Relaxed structures: La2Lu2SiGeO

The Si and Ge atoms of La2Lu2SiGeO were arranged in different patterns on the sites that they share. All patterns used one cell of 14 atoms with 4 of these sites, and the atoms and the lattice relaxed.

La2Lu2SiGeO (I4mm), relaxed in r2SCAN:
{"group": "I4mm", "cell": {"a": 4.479, "c": 16.199}, "sites": [["Ge", "2a", 0, 0, 0.3746], ["La", "2a", 0, 0, 0.1747], ["La", "2a", 0, 0, 0.8242], ["Lu", "4b", 0, 0.5, 0.0013], ["O", "2a", 0, 0, 0.9997], ["Si", "2a", 0, 0, 0.6243]]}

La2Lu2SiGeO (I4mm), relaxed in PBEsol:
{"group": "I4mm", "cell": {"a": 4.436, "c": 15.963}, "sites": [["Ge", "2a", 0, 0, 0.3735], ["La", "2a", 0, 0, 0.1741], ["La", "2a", 0, 0, 0.8248], ["Lu", "4b", 0, 0.5, 0.0014], ["O", "2a", 0, 0, 0.9995], ["Si", "2a", 0, 0, 0.6254]]}

La2Lu2SiGeO (started in I4mm), relaxed in r2SCAN+rVV10:
{"group": "Fmm2", "cell": {"a": 6.311, "b": 6.312, "c": 16.123}, "sites": [["Ge", "4a", 0, 0, 0.6255], ["La", "4a", 0, 0, 0.1758], ["La", "4a", 0, 0, 0.8253], ["Lu", "8b", 0.25, 0.25, 0.4988], ["O", "4a", 0, 0, 0.0005], ["Si", "4a", 0, 0, 0.3755]]}

La2Lu2SiGeO (Cmcm), relaxed in PBEsol:
{"group": "Cmcm", "cell": {"a": 6.273, "b": 15.965, "c": 6.273}, "sites": [["Ge", "4c", 0, 0.3766, 0.25], ["La", "4c", 0, 0.0749, 0.75], ["La", "4c", 0, 0.4241, 0.75], ["Lu", "8d", 0.25, 0.25, 0], ["O", "4c", 0, 0.2501, 0.75], ["Si", "4c", 0, 0.1247, 0.25]]}

La2Lu2SiGeO (Cmmm), relaxed in PBEsol:
{"group": "Cmmm", "cell": {"a": 6.274, "b": 15.964, "c": 6.273}, "sites": [["Ge", "4j", 0, 0.1264, 0.5], ["La", "4i", 0, 0.175, 0], ["La", "4j", 0, 0.3259, 0.5], ["Lu", "8o", 0.2487, 0.5, 0.2484], ["O", "2a", 0, 0, 0], ["O", "2c", 0, 0.5, 0.5], ["Si", "4i", 0, 0.3745, 0]]}

La2Lu2SiGeO (Cmmm), relaxed in r2SCAN+rVV10:
{"group": "Cmmm", "cell": {"a": 6.311, "b": 16.125, "c": 6.312}, "sites": [["Ge", "4j", 0, 0.3747, 0.5], ["La", "4i", 0, 0.3246, 0], ["La", "4j", 0, 0.175, 0.5], ["Lu", "8o", 0.2487, 0, 0.2484], ["O", "2b", 0, 0.5, 0], ["O", "2d", 0, 0, 0.5], ["Si", "4i", 0, 0.1247, 0]]}
